Relaxed structures from a DFT study of gaseous Ti(OtBu)3; name: tris(tert-butoxo)titanium

They can include metastable forms and fragments. An ion may have rearranged or come apart. Learned potentials proposed many of the starting structures.

The neutral form of Ti(OtBu)3 (12 C, 27 H, 3 O and 1 Ti atoms, doublet), relaxed in ωB97X-D3(BJ):
43
pbc="F F F"
Ti 0.347 0.053 -0.289
C 1.415 2.845 1.828
C 2.1 2.568 0.487
C 1.916 3.749 -0.47
C 3.587 2.263 0.691
O 1.498 1.431 -0.101
H 1.525 1.976 2.497
H 1.85 3.726 2.326
H 0.339 3.026 1.675
H 0.844 3.941 -0.634
H 2.377 4.664 -0.065
H 2.379 3.523 -1.443
H 4.061 2.029 -0.275
H 3.708 1.393 1.355
H 4.11 3.122 1.141
C 1.138 -3.161 -2.552
C 0.038 -2.096 -2.557
C -1.267 -2.662 -1.987
C -0.181 -1.549 -3.97
O 0.464 -1.025 -1.736
H 2.08 -2.733 -2.926
H 1.306 -3.528 -1.528
H 0.863 -4.017 -3.189
H -1.108 -3.016 -0.956
H -1.636 -3.504 -2.593
H -2.042 -1.88 -1.967
H -0.95 -0.761 -3.957
H -0.507 -2.346 -4.658
H 0.754 -1.113 -4.355
C -2.029 0.818 2.767
C -1.942 -0.44 1.899
C -1.56 -1.658 2.743
C -3.26 -0.683 1.158
O -0.927 -0.241 0.934
H -1.064 1.003 3.266
H -2.808 0.716 3.538
H -2.267 1.694 2.143
H -0.594 -1.487 3.241
H -1.467 -2.549 2.101
H -2.321 -1.86 3.514
H -3.502 0.183 0.523
H -3.175 -1.573 0.515
H -4.089 -0.84 1.867

The cation of Ti(OtBu)3 (12 C, 27 H, 3 O and 1 Ti atoms, charge +1, singlet), relaxed in ωB97X-D3(BJ):
43
pbc="F F F"
Ti 0.709 -0.674 0.477
C 3.387 2.159 0.926
C 1.923 2.187 0.499
C 1.118 3.219 1.282
C 1.768 2.36 -1.008
O 1.367 0.881 0.842
H 3.941 1.383 0.376
H 3.856 3.131 0.711
H 3.474 1.966 2.006
H 1.2 3.037 2.364
H 1.5 4.229 1.071
H 0.056 3.185 0.995
H 0.706 2.332 -1.296
H 2.306 1.568 -1.551
H 2.18 3.332 -1.32
C 0.834 -3.05 -2.63
C 0.25 -1.655 -2.435
C -1.267 -1.685 -2.28
C 0.697 -0.689 -3.527
O 0.801 -1.147 -1.182
H 1.933 -3.011 -2.672
H 0.529 -3.721 -1.812
H 0.469 -3.478 -3.576
H -1.563 -2.342 -1.447
H -1.732 -2.067 -3.201
H -1.66 -0.673 -2.094
H 0.307 0.322 -3.337
H 0.318 -1.027 -4.503
H 1.795 -0.643 -3.58
C -2.003 0.773 2.237
C -1.95 -0.744 2.085
C -1.746 -1.446 3.424
C -3.156 -1.289 1.33
O -0.777 -1.054 1.272
H -1.094 1.15 2.73
H -2.871 1.059 2.849
H -2.104 1.259 1.254
H -0.849 -1.064 3.935
H -1.643 -2.533 3.282
H -2.614 -1.266 4.075
H -3.253 -0.805 0.346
H -3.065 -2.376 1.184
H -4.075 -1.093 1.902

The anion of Ti(OtBu)3 (12 C, 27 H, 3 O and 1 Ti atoms, charge -1, singlet), relaxed in ωB97X-D3(BJ):
43
pbc="F F F"
Ti 0.38 0.096 -0.37
C 1.353 2.784 1.807
C 2.115 2.59 0.487
C 1.973 3.847 -0.387
C 3.601 2.32 0.778
O 1.589 1.503 -0.202
H 1.433 1.869 2.417
H 1.743 3.639 2.388
H 0.284 2.952 1.596
H 0.909 4.016 -0.616
H 2.381 4.744 0.111
H 2.504 3.697 -1.341
H 4.141 2.159 -0.169
H 3.695 1.403 1.382
H 4.073 3.158 1.32
C 1.126 -3.189 -2.599
C 0.038 -2.103 -2.57
C -1.221 -2.646 -1.874
C -0.308 -1.67 -4.004
O 0.523 -0.999 -1.875
H 2.034 -2.79 -3.079
H 1.386 -3.474 -1.567
H 0.797 -4.088 -3.149
H -0.979 -2.925 -0.836
H -1.634 -3.527 -2.397
H -1.99 -1.858 -1.836
H -1.068 -0.873 -3.973
H -0.694 -2.511 -4.607
H 0.591 -1.264 -4.496
C -2.009 0.818 2.73
C -1.909 -0.434 1.844
C -1.552 -1.657 2.704
C -3.245 -0.671 1.124
O -0.911 -0.241 0.898
H -1.046 0.996 3.234
H -2.798 0.717 3.496
H -2.231 1.696 2.102
H -0.578 -1.494 3.192
H -1.461 -2.547 2.062
H -2.315 -1.852 3.479
H -3.468 0.188 0.471
H -3.173 -1.568 0.489
H -4.077 -0.807 1.837
